Relaxed structures: PtGa2 on AlSb(110)

The contact is strained to fit the semiconductor's face, in one or more orientations, and the learned potential PET-MAD chose the terminations. DFT then relaxed each cell, with the semiconductor's middle held.

A periodic cell with two interfaces (Al24Ga28Pt14Sb24), relaxed in r2SCAN:
90
Lattice="4.3701 6.1803 0 -4.3701 6.1803 0 -2.1896 3.0724 40.1141" pbc="T T T"
Al -4.37 6.18 1.093
Al 0 6.18 1.093
Sb -2.185 7.725 1.093
Sb 2.185 7.725 1.093
Al -2.185 3.09 3.278
Sb 0 4.635 3.278
Al -2.185 9.27 3.278
Sb 0 10.816 3.278
Al -4.37 6.18 5.463
Al 0 6.18 5.463
Sb -2.185 7.725 5.463
Sb 2.185 7.725 5.463
Sb -0.002 4.619 7.614
Sb -0.002 10.8 7.614
Al -2.187 9.259 7.655
Al 2.183 9.259 7.655
Al -4.372 6.202 9.745
Al -0.002 6.202 9.745
Sb -2.187 7.731 9.858
Sb 2.183 7.731 9.858
Sb -0.003 4.628 11.895
Sb -0.003 10.808 11.895
Al -2.188 9.153 12.152
Al 2.182 9.153 12.152
Ga -0.002 6.165 14.092
Pt -2.187 7.645 14.129
Pt 2.183 7.645 14.129
Ga -0.002 12.345 14.092
Ga -0.002 2.709 14.252
Ga -0.003 8.889 14.252
Ga -2.188 5.866 16.015
Ga 2.182 5.866 16.015
Ga -2.188 3.121 16.14
Pt -0.003 4.465 16.095
Ga -2.188 9.302 16.14
Pt -0.003 10.645 16.095
Ga -0.003 6.126 18.045
Pt -2.188 7.553 18.01
Pt 2.182 7.553 18.01
Ga -0.003 12.306 18.045
Ga -0.003 2.783 18.088
Ga -0.003 8.963 18.088
Pt -0.002 4.459 20.047
Ga -2.187 5.951 20.049
Ga -2.187 9.174 20.046
Ga 2.183 9.174 20.046
Pt -0.002 10.639 20.047
Ga -2.187 12.131 20.049
Ga -0.001 6.127 22.043
Ga -4.372 8.969 22.007
Ga -0.002 8.97 22.007
Ga -0.001 12.307 22.043
Pt -2.186 7.557 22.084
Pt 2.184 7.557 22.084
Ga -2.186 3.127 23.949
Ga -2.186 9.307 23.949
Pt -0.001 4.472 23.996
Pt -0.001 10.653 23.996
Ga -2.186 5.873 24.076
Ga -2.186 12.054 24.076
Ga -4.372 8.895 25.839
Ga -0.002 8.895 25.839
Ga -4.372 6.169 26.001
Ga -0.001 6.169 26.001
Pt -2.187 7.65 25.962
Pt 2.183 7.65 25.962
Al -2.187 9.151 27.946
Al 2.183 9.151 27.946
Sb -0.002 4.628 28.198
Sb -0.002 10.808 28.198
Sb -2.188 7.721 30.242
Sb -2.188 13.901 30.242
Al -4.373 6.191 30.358
Al -0.003 6.191 30.358
Al -2.189 9.243 32.453
Al 2.181 9.243 32.453
Sb -4.374 10.786 32.493
Sb -0.004 10.786 32.493
Al -0.005 6.163 34.651
Sb -2.19 7.708 34.651
Al -0.005 12.343 34.651
Sb -2.19 13.888 34.651
Al -2.19 9.253 36.836
Al 2.18 9.253 36.836
Sb -4.375 10.798 36.836
Sb -0.005 10.798 36.836
Al -4.375 6.163 39.022
Al -0.005 6.163 39.022
Sb -2.19 7.708 39.022
Sb -2.19 13.888 39.022

A periodic cell with two interfaces (Al36Ga37Pt22Sb35), relaxed in r2SCAN:
130
Lattice="4.3701 6.1803 0 -8.7402 6.1803 0 2.9132 -2.2661 38.174" pbc="T T T"
Al 0 0 1.093
Sb -2.185 1.545 1.093
Al -4.37 6.18 1.093
Al 0 6.18 1.093
Sb -6.555 7.725 1.093
Sb -2.185 7.725 1.093
Al -2.185 3.09 3.278
Al 2.185 3.09 3.278
Sb -4.37 4.635 3.278
Sb 0 4.635 3.278
Al -2.185 9.27 3.278
Sb -4.37 10.816 3.278
Al 0 0 5.463
Sb -2.185 1.545 5.463
Al -4.37 6.18 5.463
Al 0 6.18 5.463
Sb -6.555 7.725 5.463
Sb -2.185 7.725 5.463
Sb -0.005 4.617 7.642
Al -2.177 9.365 7.563
Sb -4.393 10.793 7.608
Al -2.19 3.079 7.653
Al 2.169 3.063 7.678
Sb -4.335 4.674 7.678
Sb -2.161 7.857 9.748
Al 4.401 6.097 9.799
Al -0.037 6.232 9.77
Al -4.388 6.29 9.845
Sb 2.246 7.614 9.772
Sb 2.125 1.571 9.905
Sb -4.381 4.164 11.699
Al -2.113 2.702 12.098
Sb 4.12 4.725 12.068
Sb -1.014 5.198 12.074
Pt -3.356 6.74 12.207
Al -2.58 9.123 12.217
Al -5.415 8.213 12.307
Pt -1.105 9.843 14.133
Ga -0.236 3.054 14.177
Ga -4.782 6.179 14.219
Ga -1.726 7.311 14.217
Pt 1.908 1.638 14.282
Ga 2.372 4.158 14.267
Ga -7.468 5.341 14.277
Pt 0.36 5.703 14.282
Ga 0.979 8.184 14.255
Ga -3.905 4.184 16.134
Ga -2.58 9.28 16.138
Ga 0.199 0.988 16.162
Pt -1.809 2.647 16.19
Pt 4.036 4.639 16.18
Ga -1.181 5.133 16.203
Ga 1.97 6.265 16.158
Pt -3.211 6.695 16.177
Ga -5.198 8.309 16.165
Pt 1.879 1.565 18.017
Ga 1.289 -0.969 18.112
Ga -0.172 3.17 18.116
Ga 2.432 4.108 18.121
Ga -4.794 6.142 18.128
Ga -1.669 7.289 18.136
Ga 0.996 8.222 18.142
Pt 0.4 5.705 18.153
Pt -1.051 9.804 18.163
Ga 0.319 1.018 20.047
Ga 3.403 2.139 20.036
Pt 4.043 4.669 20.038
Pt -1.74 2.608 20.055
Ga -3.814 4.182 20.089
Ga -1.163 5.144 20.097
Ga 2.006 6.264 20.092
Pt -3.256 6.719 20.121
Ga -2.666 9.245 20.072
Pt 1.864 1.592 22.032
Ga -0.168 3.175 22.017
Pt 0.459 5.692 22.048
Ga -4.879 6.163 22.02
Ga -1.623 7.299 22.001
Ga 1.017 8.255 22.017
Pt -1.077 9.833 22.012
Ga 2.563 4.105 22.092
Ga 5.566 5.212 22.05
Ga -1.216 5.164 23.904
Ga 0.316 0.992 23.98
Pt -1.829 2.614 23.956
Ga -3.938 4.226 24.034
Ga 2.027 6.241 24.008
Pt -3.267 6.754 23.978
Ga -2.607 9.275 23.976
Ga 3.39 2.114 24.06
Pt 4.06 4.646 24.151
Al 0.907 8.191 25.685
Al -1.7 7.206 25.838
Pt 0.394 5.772 25.942
Pt 1.772 1.563 25.975
Al 2.42 4.117 25.99
Ga -4.744 6.115 26.01
Pt -1.018 9.703 26.014
Sb -0.382 3.231 26.114
Sb 5.53 5.091 26.396
Al 0.626 6.692 28.191
Al -3.652 7.002 28.23
Al 0.866 0.936 28.349
Sb 3.057 2.608 28.315
Sb -1.368 8.503 28.444
Sb -1.533 2.166 28.53
Sb 0.773 -0.677 30.515
Al -1.492 3.924 30.548
Sb 0.717 5.424 30.542
Sb -3.641 5.503 30.48
Al -5.818 3.958 30.569
Al 2.934 3.984 30.591
Al 0.728 0.824 32.711
Sb -1.457 2.369 32.711
Sb 2.913 2.369 32.711
Al -3.642 7.004 32.711
Al 0.728 7.004 32.711
Sb -1.457 8.549 32.711
Al -1.457 3.914 34.896
Al 2.913 3.914 34.896
Sb -3.642 5.459 34.896
Sb 0.728 5.459 34.896
Sb 5.098 5.459 34.896
Al -1.457 10.094 34.896
Al 0.728 0.824 37.082
Sb -1.457 2.369 37.082
Sb 2.913 2.369 37.082
Al -3.642 7.004 37.082
Al 0.728 7.004 37.082
Sb -1.457 8.549 37.082

A periodic cell with two interfaces (Al55Ga48Pt30Sb52), relaxed in r2SCAN:
185
Lattice="0 6.1803 0 -17.4805 0 0 -3.0966 3.0255 41.1981" pbc="T T T"
Sb -15.295 1.545 1.093
Sb -10.925 1.545 1.093
Sb -6.555 1.545 1.093
Sb -2.185 1.545 1.093
Al -17.48 6.18 1.093
Al -13.11 6.18 1.093
Al -8.74 6.18 1.093
Al -4.37 6.18 1.093
Al -15.295 3.09 3.278
Al -10.925 3.09 3.278
Al -6.555 3.09 3.278
Al -2.185 3.09 3.278
Sb -17.48 4.635 3.278
Sb -13.11 4.635 3.278
Sb -8.74 4.635 3.278
Sb -4.37 4.635 3.278
Sb -15.295 1.545 5.463
Sb -10.925 1.545 5.463
Sb -6.555 1.545 5.463
Sb -2.185 1.545 5.463
Al -17.48 6.18 5.463
Al -13.11 6.18 5.463
Al -8.74 6.18 5.463
Al -4.37 6.18 5.463
Al -10.924 3.208 7.572
Sb -17.486 4.528 7.551
Sb -13.141 4.664 7.646
Al -15.29 3.046 7.672
Al -2.209 3.042 7.685
Al -6.54 3.064 7.693
Sb -4.367 4.619 7.659
Sb -8.711 4.667 7.656
Al -17.543 6.046 9.684
Al -13.067 6.328 9.74
Al -8.845 6.341 9.747
Sb -15.382 1.484 9.845
Sb -2.191 1.447 9.852
Sb -6.547 1.537 9.912
Sb -10.963 1.846 9.852
Al -4.401 6.084 9.902
Sb -17.591 4.727 12.018
Sb -12.518 5.045 12.047
Sb -9.524 5.089 12.052
Sb -4.573 4.703 12.206
Al -1.186 2.104 12.27
Al -12.601 1.839 12.388
Al -9.514 1.845 12.379
Al -15.816 2.514 12.355
Al -6.247 2.512 12.465
Pt -2.344 3.88 13.529
Pt -13.924 3.448 13.647
Pt -17.091 6.86 13.587
Pt -8.243 3.461 13.672
Pt -11.057 6.671 13.745
Pt -5.243 6.791 13.797
Ga -15.471 5.191 14.926
Ga -18.429 2.294 15.039
Ga -3.795 2.302 14.955
Ga -6.75 5.119 15.032
Ga -15.486 2.034 15.089
Ga -18.334 5.19 15.114
Ga -12.514 1.97 15.23
Ga -9.627 1.965 15.25
Ga -6.719 2.11 15.181
Ga -12.583 5.089 15.205
Ga -9.584 5.125 15.243
Ga -3.813 5.184 15.181
Pt -2.342 6.84 16.41
Pt -16.894 3.66 16.519
Pt -11.063 3.569 16.621
Pt -5.264 3.695 16.606
Pt -14.075 6.664 16.57
Pt -8.069 6.678 16.636
Ga -12.542 2.002 18.044
Ga -18.394 2.148 17.983
Ga -15.49 2.09 17.967
Ga -3.765 2.147 17.997
Ga -15.482 5.136 18.011
Ga -18.409 5.198 17.959
Ga -12.537 5.176 18.034
Ga -3.733 5.251 18.009
Ga -9.585 2.059 18.103
Ga -6.689 2.14 18.072
Ga -9.61 5.153 18.077
Ga -6.688 5.156 18.122
Pt -14.005 3.581 19.43
Pt -16.982 6.721 19.403
Pt -5.183 6.765 19.441
Pt -2.347 3.68 19.494
Pt -11.074 6.682 19.533
Pt -8.156 3.632 19.581
Ga -15.525 5.12 20.82
Ga -18.369 2.108 20.902
Ga -15.503 2.075 20.858
Ga -12.551 2.09 20.921
Ga -12.526 5.067 20.896
Ga -3.729 5.279 20.942
Ga -9.607 2.028 20.965
Ga -6.593 2.143 20.961
Ga -3.747 2.108 20.965
Ga -18.357 5.183 20.978
Ga -9.594 5.186 20.996
Ga -6.638 5.225 20.953
Pt -14.1 6.656 22.239
Pt -16.914 3.586 22.383
Pt -5.14 3.735 22.429
Pt -8.049 6.815 22.398
Pt -2.23 6.792 22.443
Pt -11.012 3.549 22.481
Ga -12.629 5.172 23.613
Ga -12.5 1.844 23.698
Ga -9.478 5.245 23.722
Ga -15.365 2.102 23.781
Ga -15.367 4.99 23.803
Ga -3.78 2.09 23.874
Ga -6.644 2.201 23.883
Ga -18.25 5.202 23.886
Ga -6.649 5.221 23.875
Ga -3.756 5.34 23.87
Ga -9.596 1.923 23.983
Ga -18.261 2.078 24.038
Pt -13.693 3.62 25.272
Pt -2.326 3.757 25.33
Pt -11.17 6.377 25.275
Pt -16.629 6.573 25.329
Pt -8.279 3.683 25.379
Al -11.049 3.824 25.364
Pt -5.264 6.776 25.452
Al -6.657 5.083 26.622
Al -14.766 5.424 26.587
Al -18.54 5.618 26.59
Al -3.838 5.149 26.66
Al -9.334 5.622 26.748
Sb -15.347 2.123 26.859
Sb -7.471 7.767 26.904
Sb -3.001 7.797 26.856
Sb -12.359 8.028 26.98
Sb -18.388 4.53 29.102
Sb -5.283 4.5 29.094
Al -7.473 2.9 29.246
Al -3.079 2.912 29.196
Sb -9.616 4.556 29.213
Sb -14.039 4.829 29.197
Al -16.094 3.153 29.296
Al -11.914 3.192 29.276
Al -18.376 6.063 31.31
Al -5.277 6.076 31.323
Al -9.674 6.111 31.375
Al -14.026 6.224 31.434
Sb -7.461 7.596 31.429
Sb -3.086 7.594 31.383
Sb -16.238 7.681 31.379
Sb -11.828 7.719 31.382
Al -3.09 3.004 33.545
Sb -18.4 4.575 33.541
Sb -14.026 4.58 33.549
Sb -5.27 4.553 33.532
Al -16.221 3.042 33.562
Al -11.832 3.047 33.575
Al -7.46 3.025 33.562
Sb -9.649 4.575 33.561
Al -18.392 6.116 35.735
Al -14.022 6.116 35.735
Al -9.652 6.116 35.735
Al -5.282 6.116 35.735
Sb -16.207 7.661 35.735
Sb -11.837 7.661 35.735
Sb -7.467 7.661 35.735
Sb -3.097 7.661 35.735
Al -16.207 3.026 37.921
Al -11.837 3.026 37.921
Al -7.467 3.026 37.921
Al -3.097 3.026 37.921
Sb -18.392 4.571 37.921
Sb -14.022 4.571 37.921
Sb -9.652 4.571 37.921
Sb -5.282 4.571 37.921
Al -18.392 6.116 40.106
Al -14.022 6.116 40.106
Al -9.652 6.116 40.106
Al -5.282 6.116 40.106
Sb -16.207 7.661 40.106
Sb -11.837 7.661 40.106
Sb -7.467 7.661 40.106
Sb -3.097 7.661 40.106

A periodic cell with two interfaces (Al56Ga48Pt30Sb52), relaxed in r2SCAN:
186
Lattice="8.7402 0 0 0 12.3606 0 -0.0421 0.006 41.1715" pbc="T T T"
Al 0 0 1.093
Al 4.37 0 1.093
Sb 2.185 1.545 1.093
Sb 6.555 1.545 1.093
Al 0 6.18 1.093
Al 4.37 6.18 1.093
Sb 2.185 7.725 1.093
Sb 6.555 7.725 1.093
Al 2.185 3.09 3.278
Al 6.555 3.09 3.278
Sb 0 4.635 3.278
Sb 4.37 4.635 3.278
Al 2.185 9.27 3.278
Al 6.555 9.27 3.278
Sb 0 10.816 3.278
Sb 4.37 10.816 3.278
Al 0 0 5.463
Al 4.37 0 5.463
Sb 2.185 1.545 5.463
Sb 6.555 1.545 5.463
Al 0 6.18 5.463
Al 4.37 6.18 5.463
Sb 2.185 7.725 5.463
Sb 6.555 7.725 5.463
Al 2.196 3.082 7.647
Al 6.557 3.11 7.624
Sb 0.008 4.632 7.649
Sb 4.36 4.639 7.649
Al 2.176 9.27 7.644
Al 6.554 9.277 7.631
Sb 0.004 10.821 7.65
Sb 4.371 10.813 7.655
Al 0.074 0.007 9.837
Al 4.458 0.026 9.822
Sb 2.26 1.542 9.834
Sb 6.64 1.553 9.784
Al 8.687 6.18 9.835
Sb 2.126 7.721 9.824
Sb 6.481 7.683 9.774
Al 4.295 6.157 9.856
Al 6.465 3.088 11.947
Al 6.584 9.234 11.908
Al 2.196 3.072 12.025
Al 2.151 9.286 11.978
Sb 8.703 10.878 12.037
Sb 0.061 4.635 12.052
Sb 4.371 4.682 12.077
Sb 4.337 10.87 12.05
Sb 5.864 1.404 14.042
Sb 7.597 7.928 14.073
Sb 3.068 7.983 14.147
Sb 1.589 1.532 14.152
Al 0.696 5.868 14.492
Al 4.981 5.904 14.457
Al 3.348 11.887 14.516
Al 7.914 11.866 14.471
Al 7.401 3.687 14.601
Al 5.371 9.735 14.659
Pt 7.134 5.791 15.712
Pt 3.782 1.644 15.825
Pt 8.155 1.651 15.758
Pt 2.822 5.871 15.807
Pt 7.482 9.911 15.904
Pt 3.324 9.949 16
Ga 1.015 9.905 17.143
Ga 5.857 1.644 17.237
Ga 1.468 1.683 17.236
Ga 3.212 3.794 17.154
Ga 5.097 5.811 17.247
Ga 7.601 3.772 17.327
Ga 0.721 5.782 17.26
Ga 3.084 7.847 17.437
Ga 7.446 7.793 17.388
Ga 3.454 12.011 17.415
Ga 7.771 11.954 17.363
Ga 5.453 9.947 17.459
Pt 1.03 3.727 18.749
Pt 5.38 3.724 18.694
Pt 0.893 7.837 18.754
Pt 5.263 7.814 18.845
Pt 1.236 11.983 18.758
Pt 5.626 12.039 18.872
Ga 3.213 3.736 20.108
Ga 7.573 3.739 20.136
Ga 1.138 1.692 20.25
Ga 3.066 7.846 20.196
Ga 7.496 7.845 20.178
Ga 3.376 11.977 20.192
Ga 7.806 11.976 20.179
Ga 5.495 1.756 20.287
Ga 5.334 5.718 20.274
Ga 0.963 5.765 20.274
Ga 1.065 9.911 20.257
Ga 5.433 9.922 20.311
Pt 3.308 1.697 21.681
Pt 7.705 1.695 21.678
Pt 3.145 5.775 21.679
Pt 7.513 5.781 21.677
Pt 3.24 9.907 21.68
Pt 7.629 9.905 21.68
Ga 5.431 9.917 23.05
Ga 1.136 1.686 23.11
Ga 5.497 1.749 23.075
Ga 5.333 5.714 23.081
Ga 0.962 5.76 23.082
Ga 1.063 9.908 23.104
Ga 7.56 3.737 23.221
Ga 3.056 7.845 23.162
Ga 7.485 7.843 23.179
Ga 3.36 11.977 23.17
Ga 7.79 11.978 23.181
Ga 3.2 3.735 23.251
Pt 5.251 7.805 24.514
Pt 5.607 12.031 24.49
Pt 1.012 3.722 24.607
Pt 0.881 7.829 24.601
Pt 1.216 11.977 24.602
Pt 5.364 3.719 24.662
Ga 3.07 7.842 25.919
Ga 5.426 9.937 25.898
Ga 3.434 12.005 25.943
Ga 7.584 3.764 26.029
Ga 7.434 7.791 25.968
Ga 7.752 11.948 25.996
Ga 5.833 1.638 26.121
Ga 1.444 1.677 26.121
Ga 0.701 5.776 26.095
Ga 5.077 5.802 26.109
Ga 3.192 3.788 26.199
Ga 0.99 9.895 26.213
Pt 3.298 9.944 27.359
Pt 3.755 1.641 27.531
Pt 2.803 5.865 27.547
Pt 7.455 9.905 27.453
Pt 8.129 1.645 27.599
Pt 7.115 5.785 27.64
Al 5.346 9.759 28.698
Al 7.383 3.683 28.756
Al 3.313 11.884 28.841
Al 0.674 5.882 28.866
Al 4.962 5.916 28.902
Al 7.879 11.862 28.886
Sb 1.561 1.534 29.204
Sb 3.034 7.979 29.209
Sb 5.836 1.402 29.312
Sb 7.55 7.922 29.285
Al 2.163 3.076 31.331
Sb 0.032 4.642 31.303
Sb 4.34 4.683 31.275
Sb 4.298 10.872 31.309
Sb 8.67 10.874 31.318
Al 6.436 3.093 31.402
Al 6.546 9.239 31.448
Al 2.117 9.281 31.378
Al 4.411 0.027 33.538
Sb 2.218 1.549 33.525
Al 4.257 6.153 33.5
Al 8.653 6.184 33.522
Sb 2.092 7.722 33.534
Al 0.04 12.362 33.52
Sb 6.602 1.543 33.555
Sb 6.443 7.681 33.574
Al 2.143 3.096 35.709
Al 6.513 3.096 35.709
Sb 4.328 4.641 35.709
Sb 8.698 4.641 35.709
Al 2.143 9.276 35.709
Al 6.513 9.276 35.709
Sb 4.328 10.822 35.709
Sb 8.698 10.822 35.709
Al 4.328 0.006 37.894
Al 8.698 0.006 37.894
Sb 2.143 1.551 37.894
Sb 6.513 1.551 37.894
Al 4.328 6.186 37.894
Al 8.698 6.186 37.894
Sb 2.143 7.731 37.894
Sb 6.513 7.731 37.894
Al 2.143 3.096 40.079
Al 6.513 3.096 40.079
Sb 4.328 4.641 40.079
Sb 8.698 4.641 40.079
Al 2.143 9.276 40.079
Al 6.513 9.276 40.079
Sb 4.328 10.822 40.079
Sb 8.698 10.822 40.079
